Relaxed structures from a DFT study of B at the coincidence interface of Ru(0001) with Al-terminated α-Al2O3(0001)

They can include metastable forms and reference structures, such as a clean host or a free molecule. Learned potentials proposed many of the starting structures, and made any amorphous part.

A periodic cell (Al32BO48Ru83), relaxed in r2SCAN with the first 28 atoms held:
164
Lattice="8.113 4.684 0 -8.113 4.684 0 0 0 24.559" pbc="T T T"
O 1.325 0.843 20.121
O 0.068 3.117 20.121
O 2.665 3.068 20.121
O -2.732 3.185 20.121
O 5.381 3.185 20.121
O -1.391 5.41 20.121
O 6.722 5.41 20.121
O -3.988 5.459 20.121
O 1.325 5.527 20.121
O 4.125 5.459 20.121
O 0.068 7.801 20.121
O 2.665 7.752 20.121
Al -1.352 2.343 20.735
Al -5.408 4.685 20.735
Al 2.705 4.685 20.735
Al -1.352 7.027 20.735
Ru 0.008 1.559 23.191
Ru 2.704 1.57 23.191
Ru -4.048 3.901 23.191
Ru -1.353 3.912 23.191
Ru 1.346 3.899 23.191
Ru 4.064 3.901 23.191
Ru 6.76 3.912 23.191
Ru -2.71 6.241 23.191
Ru 0.008 6.243 23.191
Ru 5.403 6.241 23.191
Ru 2.704 6.254 23.191
Ru 1.346 8.583 23.191
Ru -4.058 2.345 0.693
Ru -1.354 2.343 0.667
Ru 1.35 2.344 0.697
Ru 4.055 2.343 0.697
Ru -5.408 4.684 0.665
Ru -2.707 4.683 0.698
Ru -0.001 4.684 0.692
Ru 2.7 4.683 0.665
Ru 5.409 4.684 0.698
Ru 8.11 4.685 0.692
Ru -1.354 7.029 0.665
Ru 1.351 7.027 0.703
Ru -0.006 1.56 2.819
Ru 2.697 1.563 2.817
Ru -4.059 3.902 2.83
Ru -1.359 3.904 2.82
Ru 1.34 3.901 2.828
Ru 4.051 3.902 2.816
Ru 6.755 3.908 2.83
Ru -2.711 6.244 2.816
Ru -0.006 6.243 2.817
Ru 2.698 6.247 2.817
Ru 5.401 6.246 2.82
Ru 1.344 8.588 2.817
Ru -0.006 0.007 4.964
Ru -1.363 2.342 4.976
Ru 1.34 2.337 4.968
Ru 4.047 2.341 4.952
Ru -5.418 4.686 4.961
Ru -2.705 4.684 4.971
Ru -0.016 4.685 4.962
Ru 2.694 4.683 4.953
Ru 5.395 4.687 4.964
Ru -1.361 7.026 4.96
Ru 1.341 7.028 4.959
Ru 4.047 7.021 4.959
Ru -2.69 1.58 7.091
Ru -0.054 1.572 7.101
Ru 2.695 1.566 7.101
Ru -4.07 3.906 7.092
Ru -1.369 3.861 7.104
Ru 1.341 3.908 7.09
Ru 4.034 3.898 7.09
Ru 6.754 3.902 7.093
Ru -0.01 6.246 7.1
Ru 2.685 6.241 7.093
Ru -2.716 6.252 7.095
Ru 1.342 8.591 7.093
Ru -4.055 2.366 9.213
Ru 1.309 2.362 9.226
Ru 4.06 2.353 9.241
Ru -5.42 4.692 9.222
Ru -2.721 4.675 9.217
Ru -0.008 4.663 9.242
Ru 2.695 4.687 9.226
Ru 5.415 4.683 9.197
Ru 8.086 4.69 9.238
Ru -1.36 7.029 9.224
Ru 1.351 7.047 9.228
B -0.997 2.581 9.738
Ru -2.607 1.587 11.14
Ru 2.647 1.547 11.267
Ru 0.02 1.624 11.311
Ru -6.706 3.883 11.275
Ru -1.399 3.909 11.305
Ru 1.411 3.877 11.285
Ru 6.696 3.888 11.274
Ru -4.054 3.977 11.273
Ru 4.074 3.998 11.268
Ru -2.647 6.215 11.27
Ru 2.647 6.224 11.267
Ru 0.007 6.321 11.271
Al 4.104 6.996 13.215
Al 4.067 2.349 13.263
Al 0.005 4.687 13.288
Al 0.002 9.364 13.297
O 2.592 1.526 13.578
O 0.041 1.687 13.592
O 1.458 3.815 13.576
O -1.47 3.865 13.598
O 6.635 3.861 13.575
O -4.013 4.005 13.571
O 4.101 4.036 13.582
O -2.607 6.149 13.584
O 2.604 6.218 13.574
O 5.527 6.15 13.626
O 0.043 6.378 13.579
O 1.455 8.498 13.577
Al -1.343 2.341 14.585
Al -5.392 4.677 14.56
Al 2.717 4.69 14.566
Al -1.347 7.024 14.569
Al 1.365 2.34 14.834
Al -2.697 4.677 14.834
Al 5.417 4.693 14.839
Al 1.368 7.029 14.827
O -0.074 3.086 15.742
O -5.39 3.222 15.742
O 2.725 3.219 15.736
O -6.672 5.404 15.736
O -4.136 5.424 15.734
O 1.436 5.409 15.731
O -1.332 5.561 15.739
O -2.618 7.75 15.741
O -0.079 7.773 15.732
O -1.327 0.874 15.754
O -2.612 3.069 15.761
O 3.971 5.422 15.752
Al -4.05 2.343 16.694
Al -8.103 4.684 16.697
Al 0.009 4.685 16.695
Al -4.05 7.025 16.692
Al -1.349 2.343 17.193
Al -5.404 4.682 17.181
Al 2.714 4.686 17.184
Al -1.348 7.027 17.186
O 2.793 1.634 17.945
O 4.083 3.791 17.95
O 1.254 3.943 17.947
O 0.026 6.137 17.946
O -2.806 6.281 17.947
O 2.792 6.32 17.949
O 1.251 8.625 17.948
O 0.027 1.453 17.951
O -4.032 3.794 17.95
O -1.26 3.979 17.952
O 6.851 3.976 17.95
O 5.306 6.281 17.953
Al 1.355 2.343 19.019
Al -2.702 4.684 19.02
Al 5.411 4.684 19.021
Al 1.354 7.027 19.02
Al 0.002 0.001 19.277
Al -4.056 2.343 19.276
Al 4.058 2.342 19.274
Al 0.001 4.685 19.276

A periodic cell (Al32BO48Ru84), relaxed in r2SCAN with the first 28 atoms held:
165
Lattice="8.113 4.684 0 -8.113 4.684 0 0 0 24.559" pbc="T T T"
O 1.325 0.843 20.121
O 0.068 3.117 20.121
O 2.665 3.068 20.121
O -2.732 3.185 20.121
O 5.381 3.185 20.121
O -1.391 5.41 20.121
O 6.722 5.41 20.121
O -3.988 5.459 20.121
O 1.325 5.527 20.121
O 4.125 5.459 20.121
O 0.068 7.801 20.121
O 2.665 7.752 20.121
Al -1.352 2.343 20.735
Al -5.408 4.685 20.735
Al 2.705 4.685 20.735
Al -1.352 7.027 20.735
Ru 0.008 1.559 23.191
Ru 2.704 1.57 23.191
Ru -4.048 3.901 23.191
Ru -1.353 3.912 23.191
Ru 1.346 3.899 23.191
Ru 4.064 3.901 23.191
Ru 6.76 3.912 23.191
Ru -2.71 6.241 23.191
Ru 0.008 6.243 23.191
Ru 5.403 6.241 23.191
Ru 2.704 6.254 23.191
Ru 1.346 8.583 23.191
Ru 0.001 0 0.687
Ru -4.056 2.343 0.689
Ru -1.351 2.342 0.659
Ru 1.353 2.342 0.694
Ru 4.058 2.342 0.689
Ru -5.407 4.685 0.66
Ru -2.703 4.686 0.695
Ru 0.001 4.685 0.689
Ru 2.705 4.686 0.659
Ru 5.409 4.685 0.695
Ru -1.35 7.027 0.658
Ru 1.353 7.027 0.692
Ru -2.707 1.565 2.807
Ru 0 1.56 2.812
Ru 2.704 1.567 2.807
Ru -4.052 3.901 2.807
Ru -1.355 3.902 2.807
Ru 1.353 3.9 2.807
Ru 4.052 3.901 2.807
Ru 6.76 3.905 2.812
Ru -2.707 6.244 2.811
Ru 0.001 6.244 2.813
Ru 2.704 6.246 2.811
Ru 1.351 8.587 2.813
Ru 0.001 0.013 4.942
Ru -4.055 2.345 4.948
Ru 4.057 2.345 4.947
Ru -5.386 4.696 4.922
Ru 0.002 4.663 4.923
Ru 5.389 4.697 4.927
Ru -1.363 7.02 4.942
Ru 1.364 7.02 4.948
Ru -1.352 2.343 4.95
Ru 1.354 2.343 4.957
Ru -2.701 4.683 4.956
Ru 2.704 4.683 4.951
Ru -6.652 3.966 7.032
Ru 6.65 3.963 7.032
Ru -0.003 6.124 7.038
Ru -0.002 1.586 7.088
Ru -4.051 3.909 7.098
Ru -1.346 3.893 7.099
Ru 1.343 3.893 7.098
Ru 4.05 3.909 7.098
Ru -5.397 6.247 7.097
Ru -2.732 6.231 7.088
Ru 2.728 6.231 7.089
Ru 5.396 6.246 7.097
B 0.001 7.819 8.108
Ru -2.707 4.686 9.249
Ru 2.71 4.686 9.25
Ru 0.001 0.092 9.309
Ru -1.343 2.341 9.253
Ru 1.346 2.341 9.252
Ru -5.389 4.693 9.258
Ru 0.001 4.664 9.268
Ru 5.393 4.692 9.256
Ru -4.056 7.019 9.264
Ru -1.438 6.975 9.289
Ru 1.443 6.974 9.287
Ru 4.057 7.019 9.264
Ru 2.647 1.53 11.307
Ru 0.005 1.667 11.338
Ru -6.686 3.868 11.312
Ru -1.41 3.875 11.305
Ru 1.407 3.869 11.305
Ru 6.683 3.876 11.312
Ru -4.051 3.967 11.307
Ru 4.06 3.967 11.307
Ru -2.672 6.191 11.335
Ru 2.668 6.198 11.336
Ru 5.463 6.207 11.307
Ru 0.005 6.301 11.305
Al -4.051 2.346 13.306
Al 4.054 2.346 13.305
Al 0.001 4.687 13.289
Al 0.001 9.365 13.28
O 2.575 1.527 13.604
O 0.035 1.685 13.613
O 1.445 3.812 13.605
O -1.477 3.87 13.605
O 6.635 3.869 13.606
O -4.022 4.035 13.604
O 4.09 4.035 13.604
O -2.613 6.154 13.613
O 2.581 6.212 13.612
O 5.507 6.154 13.603
O 0.034 6.375 13.607
O 1.446 8.495 13.606
Al -1.351 2.344 14.59
Al -5.41 4.685 14.588
Al 2.704 4.684 14.591
Al -1.35 7.027 14.59
Al 1.351 2.342 14.855
Al -2.703 4.686 14.855
Al 5.411 4.685 14.853
Al 1.352 7.027 14.855
O -1.341 0.879 15.758
O -2.628 3.065 15.753
O -0.089 3.086 15.757
O -5.396 3.219 15.755
O 2.718 3.218 15.754
O -6.682 5.407 15.758
O -4.146 5.428 15.755
O 1.431 5.407 15.758
O 3.969 5.428 15.756
O -1.339 5.562 15.757
O -2.627 7.75 15.755
O -0.089 7.769 15.758
Al 0.001 0.001 16.707
Al -4.056 2.343 16.708
Al 4.058 2.343 16.709
Al 0.001 4.685 16.708
Al -1.351 2.342 17.2
Al -5.408 4.685 17.199
Al 2.705 4.686 17.201
Al -1.351 7.027 17.2
O 0.023 1.452 17.956
O 2.79 1.637 17.956
O -4.034 3.794 17.955
O 4.079 3.794 17.956
O 1.246 3.94 17.956
O -1.268 3.978 17.956
O 6.846 3.978 17.956
O 0.023 6.136 17.957
O -2.81 6.282 17.956
O 2.789 6.321 17.956
O 5.303 6.283 17.956
O 1.247 8.624 17.956
Al 1.353 2.343 19.026
Al -2.704 4.685 19.026
Al 5.409 4.685 19.026
Al 1.353 7.027 19.026
Al 0.001 0.001 19.282
Al -4.056 2.343 19.282
Al 4.057 2.343 19.282
Al 0.001 4.685 19.283

A slab (Al32BO48Ru84), relaxed in r2SCAN with the first 28 atoms held:
165
Lattice="8.113 4.684 0 -8.113 4.684 0 0 0 35.43" pbc="T T F"
O 1.324 0.843 13.208
O 0.068 3.117 13.208
O 2.665 3.068 13.208
O -2.732 3.185 13.208
O 5.381 3.185 13.208
O -1.392 5.41 13.208
O 6.721 5.41 13.208
O -3.989 5.459 13.208
O 1.324 5.527 13.208
O 4.124 5.459 13.208
O 0.068 7.801 13.208
O 2.665 7.752 13.208
Al -1.352 2.343 13.822
Al -5.409 4.685 13.822
Al 2.704 4.685 13.822
Al -1.352 7.027 13.822
Ru 0.008 1.559 16.278
Ru 2.703 1.57 16.278
Ru -4.049 3.901 16.278
Ru -1.353 3.912 16.278
Ru 1.346 3.899 16.278
Ru 4.064 3.901 16.278
Ru 6.76 3.912 16.278
Ru -2.711 6.241 16.278
Ru 0.008 6.243 16.278
Ru 5.402 6.241 16.278
Ru 2.703 6.254 16.278
Ru 1.346 8.583 16.278
Al 0 0.001 6.501
Al -4.056 2.343 6.501
Al 4.057 2.343 6.501
Al 0 4.685 6.501
O 2.595 1.544 6.692
O 0.039 1.667 6.692
O 1.423 3.818 6.692
O -1.462 3.885 6.692
O 6.651 3.885 6.692
O -4.018 4.009 6.692
O 4.095 4.009 6.692
O -2.633 6.16 6.692
O 2.595 6.228 6.692
O 5.48 6.16 6.692
O 0.039 6.351 6.692
O 1.423 8.502 6.692
Al -1.352 2.343 7.596
Al -5.409 4.685 7.596
Al 2.704 4.685 7.596
Al -1.352 7.027 7.596
Al 1.352 2.343 7.854
Al -2.704 4.685 7.854
Al 5.409 4.685 7.854
Al 1.352 7.027 7.854
O -1.35 0.883 8.86
O -2.617 3.071 8.86
O -0.089 3.074 8.86
O -5.407 3.225 8.86
O 2.706 3.225 8.86
O -6.673 5.413 8.86
O -4.146 5.416 8.86
O 1.44 5.413 8.86
O 3.967 5.416 8.86
O -1.35 5.567 8.86
O -2.617 7.755 8.86
O -0.089 7.758 8.86
Al 0 0.001 9.743
Al -4.056 2.343 9.743
Al 4.056 2.343 9.743
Al 0 4.685 9.742
Al -1.352 2.343 10.195
Al -5.409 4.685 10.195
Al 2.704 4.685 10.195
Al -1.352 7.027 10.195
O 0.01 1.455 11.06
O 2.792 1.625 11.06
O -4.046 3.797 11.06
O 4.067 3.797 11.06
O 1.254 3.949 11.06
O -1.264 3.966 11.06
O 6.849 3.967 11.06
O 0.01 6.139 11.06
O -2.802 6.291 11.06
O 2.792 6.309 11.06
O 5.311 6.291 11.06
O 1.254 8.633 11.06
Al 1.352 2.342 12.045
Al -2.704 4.685 12.045
Al 5.409 4.685 12.045
Al 1.352 7.027 12.045
Al 0 0.001 12.317
Al -4.056 2.343 12.316
Al 4.056 2.343 12.316
Al 0 4.685 12.316
Ru -0.001 0.001 18.32
Ru -4.059 2.344 18.332
Ru -1.352 2.342 18.305
Ru 1.351 2.343 18.334
Ru 4.057 2.343 18.332
Ru -5.411 4.684 18.305
Ru -2.705 4.685 18.333
Ru -0.001 4.683 18.332
Ru 2.703 4.685 18.305
Ru 5.409 4.684 18.334
Ru -1.353 7.028 18.305
Ru 1.352 7.028 18.334
Ru -0.003 1.558 20.466
Ru 2.7 1.561 20.456
Ru -4.061 3.902 20.461
Ru -1.356 3.903 20.461
Ru 1.347 3.903 20.461
Ru 4.053 3.902 20.461
Ru 6.759 3.905 20.467
Ru -2.709 6.246 20.461
Ru -0.004 6.245 20.456
Ru 2.7 6.246 20.461
Ru 5.405 6.245 20.456
Ru 1.346 8.588 20.466
Ru -1.358 2.34 22.603
Ru 1.347 2.341 22.606
Ru 4.052 2.342 22.598
Ru -5.415 4.684 22.602
Ru -2.71 4.684 22.598
Ru -0.006 4.683 22.597
Ru 2.699 4.684 22.594
Ru 5.404 4.685 22.606
Ru 8.108 4.684 22.602
Ru -1.357 7.026 22.602
Ru 1.346 7.026 22.607
Ru 4.05 7.026 22.597
Ru -0.007 1.56 24.748
Ru 2.697 1.56 24.727
Ru -4.065 3.904 24.738
Ru -1.358 3.901 24.737
Ru 1.345 3.901 24.738
Ru 4.052 3.904 24.737
Ru 6.754 3.902 24.748
Ru -2.709 6.246 24.737
Ru -0.007 6.246 24.727
Ru 2.696 6.246 24.737
Ru 5.403 6.244 24.727
Ru 1.345 8.587 24.748
Ru -1.363 2.344 26.874
Ru 1.352 2.343 26.876
Ru 4.055 2.345 26.874
Ru -5.41 4.689 26.874
Ru -2.71 4.685 26.865
Ru -0.006 4.68 26.874
Ru 2.699 4.684 26.862
Ru 5.399 4.689 26.877
Ru 8.107 4.684 26.877
Ru -1.356 7.021 26.875
Ru 1.345 7.021 26.876
Ru 4.047 7.028 26.874
Ru 2.732 1.581 28.916
Ru -4.064 3.897 28.921
Ru -1.353 3.906 28.922
Ru 1.34 3.905 28.921
Ru 4.051 3.899 28.921
Ru -2.715 6.249 28.921
Ru -0.007 6.206 28.916
Ru 2.702 6.249 28.922
Ru 5.368 6.265 28.916
Ru -0.007 1.664 28.979
Ru 6.665 3.851 28.978
Ru 1.435 8.537 28.979
B 8.106 4.684 30.098

A slab (Al32BO48Ru84), relaxed in r2SCAN with the first 28 atoms held:
165
Lattice="8.113 4.684 0 -8.113 4.684 0 0 0 35.43" pbc="T T F"
O 1.324 0.843 13.208
O 0.068 3.117 13.208
O 2.665 3.068 13.208
O -2.732 3.185 13.208
O 5.381 3.185 13.208
O -1.392 5.41 13.208
O 6.721 5.41 13.208
O -3.989 5.459 13.208
O 1.324 5.527 13.208
O 4.124 5.459 13.208
O 0.068 7.801 13.208
O 2.665 7.752 13.208
Al -1.352 2.343 13.822
Al -5.409 4.685 13.822
Al 2.704 4.685 13.822
Al -1.352 7.027 13.822
Ru 0.008 1.559 16.278
Ru 2.703 1.57 16.278
Ru -4.049 3.901 16.278
Ru -1.353 3.912 16.278
Ru 1.346 3.899 16.278
Ru 4.064 3.901 16.278
Ru 6.76 3.912 16.278
Ru -2.711 6.241 16.278
Ru 0.008 6.243 16.278
Ru 5.402 6.241 16.278
Ru 2.703 6.254 16.278
Ru 1.346 8.583 16.278
Al 0 0.001 6.502
Al -4.056 2.343 6.502
Al 4.057 2.343 6.502
Al 0 4.685 6.502
O 2.595 1.543 6.692
O 0.039 1.667 6.693
O 1.423 3.818 6.693
O -1.462 3.885 6.692
O 6.651 3.885 6.693
O -4.018 4.008 6.692
O 4.095 4.008 6.692
O -2.633 6.16 6.692
O 2.595 6.227 6.693
O 5.48 6.16 6.692
O 0.039 6.351 6.693
O 1.423 8.502 6.692
Al -1.352 2.343 7.596
Al -5.409 4.685 7.596
Al 2.704 4.685 7.596
Al -1.352 7.027 7.596
Al 1.352 2.343 7.854
Al -2.704 4.685 7.854
Al 5.409 4.685 7.854
Al 1.352 7.027 7.854
O -1.35 0.883 8.861
O -2.617 3.071 8.861
O -0.089 3.074 8.861
O -5.407 3.225 8.861
O 2.706 3.225 8.861
O -6.673 5.413 8.861
O -4.145 5.416 8.861
O 1.44 5.413 8.861
O 3.968 5.416 8.861
O -1.35 5.567 8.861
O -2.617 7.755 8.861
O -0.089 7.758 8.861
Al 0 0.001 9.743
Al -4.056 2.343 9.743
Al 4.057 2.343 9.743
Al 0 4.685 9.743
Al -1.352 2.343 10.196
Al -5.409 4.685 10.196
Al 2.704 4.685 10.196
Al -1.352 7.027 10.196
O 0.01 1.455 11.06
O 2.792 1.624 11.06
O -4.046 3.797 11.06
O 4.067 3.797 11.06
O 1.254 3.949 11.06
O -1.264 3.966 11.06
O 6.849 3.967 11.06
O 0.01 6.139 11.06
O -2.802 6.291 11.06
O 2.792 6.309 11.06
O 5.311 6.291 11.06
O 1.254 8.633 11.06
Al 1.352 2.343 12.045
Al -2.704 4.685 12.045
Al 5.409 4.685 12.045
Al 1.352 7.027 12.045
Al 0 0.001 12.317
Al -4.056 2.343 12.317
Al 4.057 2.343 12.317
Al 0 4.685 12.317
Ru 0.001 0.001 18.328
Ru -4.057 2.342 18.331
Ru -1.352 2.342 18.305
Ru 1.352 2.342 18.332
Ru 4.057 2.343 18.329
Ru -5.409 4.685 18.305
Ru -2.704 4.686 18.334
Ru -0.001 4.685 18.331
Ru 2.704 4.684 18.306
Ru 5.408 4.686 18.334
Ru -1.352 7.026 18.306
Ru 1.352 7.027 18.332
Ru -0.001 1.56 20.461
Ru 2.7 1.561 20.461
Ru -6.764 3.905 20.461
Ru -4.059 3.903 20.457
Ru -1.355 3.904 20.46
Ru 1.349 3.902 20.456
Ru 4.054 3.903 20.461
Ru 6.758 3.904 20.456
Ru -2.707 6.245 20.461
Ru -0.003 6.245 20.461
Ru 2.702 6.245 20.46
Ru 5.405 6.245 20.461
Ru -0.001 0.001 22.604
Ru -1.352 2.34 22.592
Ru 1.349 2.34 22.604
Ru 4.05 2.34 22.596
Ru -5.414 4.685 22.6
Ru -2.709 4.684 22.603
Ru -0.003 4.683 22.602
Ru 2.701 4.683 22.599
Ru 5.407 4.685 22.602
Ru -1.354 7.027 22.599
Ru 1.349 7.03 22.596
Ru 4.052 7.027 22.602
Ru -4.066 3.906 24.741
Ru -1.357 3.907 24.733
Ru 1.348 3.897 24.741
Ru 4.053 3.907 24.732
Ru 6.761 3.905 24.74
Ru -2.705 6.244 24.733
Ru -0.007 6.243 24.733
Ru 2.704 6.243 24.733
Ru 5.402 6.243 24.733
Ru 0 1.559 24.751
Ru 2.696 1.558 24.75
Ru -6.765 3.908 24.751
Ru -1.367 2.35 26.832
Ru 4.067 2.35 26.832
Ru 1.35 7.012 26.834
Ru 1.349 2.342 26.891
Ru -5.411 4.685 26.888
Ru -2.706 4.689 26.874
Ru -0.007 4.684 26.873
Ru 2.706 4.683 26.872
Ru 5.405 4.689 26.873
Ru 8.109 4.684 26.892
Ru -1.352 7.024 26.871
Ru 4.051 7.023 26.874
Ru -2.71 1.564 28.912
Ru -4.036 3.89 28.924
Ru -1.359 3.904 28.912
Ru 1.349 3.931 28.923
Ru 4.055 3.903 28.912
Ru 6.734 3.89 28.923
Ru -2.707 6.248 28.911
Ru -0.002 6.243 28.912
Ru 2.699 6.243 28.912
Ru -0.064 1.595 28.996
Ru 2.76 1.596 28.994
Ru 1.346 8.519 28.996
B 1.349 0.781 30.18

A slab (Al32BO48Ru83), relaxed in r2SCAN with the first 28 atoms held:
164
Lattice="8.113 4.684 0 -8.113 4.684 0 0 0 35.43" pbc="T T F"
O 1.324 0.843 13.208
O 0.068 3.117 13.208
O 2.665 3.068 13.208
O -2.732 3.185 13.208
O 5.381 3.185 13.208
O -1.392 5.41 13.208
O 6.721 5.41 13.208
O -3.989 5.459 13.208
O 1.324 5.527 13.208
O 4.124 5.459 13.208
O 0.068 7.801 13.208
O 2.665 7.752 13.208
Al -1.352 2.343 13.822
Al -5.409 4.685 13.822
Al 2.704 4.685 13.822
Al -1.352 7.027 13.822
Ru 0.008 1.559 16.278
Ru 2.703 1.57 16.278
Ru -4.049 3.901 16.278
Ru -1.353 3.912 16.278
Ru 1.346 3.899 16.278
Ru 4.064 3.901 16.278
Ru 6.76 3.912 16.278
Ru -2.711 6.241 16.278
Ru 0.008 6.243 16.278
Ru 5.402 6.241 16.278
Ru 2.703 6.254 16.278
Ru 1.346 8.583 16.278
Al 0 0.001 6.501
Al -4.056 2.343 6.501
Al 4.057 2.343 6.501
Al 0 4.685 6.501
O 2.595 1.543 6.693
O 0.039 1.667 6.693
O 1.423 3.818 6.693
O -1.462 3.885 6.693
O 6.651 3.885 6.693
O -4.018 4.009 6.693
O 4.095 4.009 6.693
O -2.633 6.16 6.693
O 2.595 6.228 6.693
O 5.48 6.16 6.693
O 0.039 6.351 6.693
O 1.423 8.502 6.693
Al -1.352 2.343 7.597
Al -5.409 4.685 7.597
Al 2.704 4.685 7.597
Al -1.352 7.027 7.597
Al 1.352 2.343 7.854
Al -2.704 4.685 7.854
Al 5.409 4.685 7.854
Al 1.352 7.027 7.854
O -1.35 0.883 8.861
O -2.617 3.071 8.861
O -0.089 3.074 8.861
O -5.407 3.225 8.861
O 2.706 3.225 8.861
O -6.673 5.413 8.861
O -4.145 5.416 8.861
O 1.44 5.413 8.861
O 3.968 5.416 8.861
O -1.35 5.567 8.861
O -2.617 7.755 8.861
O -0.089 7.758 8.861
Al 0 0.001 9.743
Al -4.056 2.343 9.743
Al 4.057 2.343 9.743
Al 0 4.685 9.743
Al -1.352 2.343 10.196
Al -5.409 4.685 10.196
Al 2.704 4.685 10.196
Al -1.352 7.027 10.196
O 0.01 1.455 11.06
O 2.792 1.625 11.06
O -4.046 3.797 11.06
O 4.067 3.797 11.06
O 1.254 3.949 11.06
O -1.264 3.967 11.06
O 6.849 3.967 11.06
O 0.01 6.139 11.06
O -2.802 6.291 11.06
O 2.792 6.309 11.06
O 5.311 6.291 11.06
O 1.254 8.633 11.06
Al 1.352 2.343 12.045
Al -2.704 4.685 12.045
Al 5.409 4.685 12.045
Al 1.352 7.027 12.045
Al 0 0.001 12.316
Al -4.056 2.343 12.316
Al 4.057 2.343 12.316
Al 0 4.685 12.316
Ru 0 0 18.332
Ru -4.057 2.342 18.331
Ru -1.353 2.341 18.305
Ru 1.351 2.344 18.329
Ru 4.055 2.342 18.331
Ru -5.411 4.684 18.307
Ru -2.706 4.685 18.335
Ru 0.001 4.683 18.327
Ru 2.701 4.683 18.303
Ru 5.407 4.685 18.335
Ru -1.354 7.026 18.306
Ru 1.351 7.026 18.334
Ru -0.004 1.562 20.461
Ru 2.7 1.562 20.461
Ru -4.061 3.902 20.458
Ru -1.355 3.9 20.457
Ru 1.347 3.901 20.474
Ru 4.051 3.9 20.458
Ru 6.757 3.903 20.458
Ru -2.71 6.245 20.462
Ru -0.003 6.244 20.458
Ru 2.699 6.244 20.458
Ru 5.406 6.245 20.462
Ru 1.348 8.584 20.464
Ru -1.356 2.336 22.608
Ru 1.347 2.341 22.602
Ru -5.414 4.683 22.599
Ru -2.713 4.681 22.598
Ru -0.007 4.681 22.6
Ru 2.699 4.681 22.597
Ru 5.406 4.681 22.598
Ru 8.106 4.683 22.602
Ru -4.063 7.02 22.612
Ru -1.359 7.027 22.595
Ru 1.346 7.024 22.612
Ru 4.052 7.027 22.598
Ru 0 1.561 24.749
Ru 2.689 1.561 24.748
Ru -4.064 3.903 24.737
Ru -1.365 3.892 24.721
Ru 1.346 3.899 24.743
Ru 4.054 3.892 24.721
Ru 6.756 3.903 24.736
Ru -2.711 6.24 24.746
Ru -0.011 6.245 24.726
Ru 2.7 6.245 24.726
Ru 5.402 6.241 24.746
Ru 1.345 8.583 24.748
Ru -0.002 4.678 26.847
Ru 2.695 4.678 26.844
Ru -4.063 2.348 26.878
Ru -1.355 2.331 26.87
Ru 1.346 2.38 26.903
Ru -5.417 4.676 26.884
Ru -2.701 4.675 26.876
Ru 5.396 4.675 26.877
Ru -4.066 7.015 26.87
Ru -1.358 7.032 26.876
Ru 1.345 7.016 26.865
Ru -0.003 9.36 26.885
B 1.349 4.517 28.546
Ru -0.001 1.514 28.92
Ru -4.04 3.94 28.918
Ru -1.37 3.893 28.915
Ru 4.062 3.893 28.914
Ru 6.734 3.938 28.918
Ru -5.424 6.202 28.92
Ru -2.702 6.231 28.923
Ru -0.024 6.227 28.922
Ru 2.713 6.23 28.922
Ru 5.387 6.229 28.924
Ru 1.346 8.553 28.925
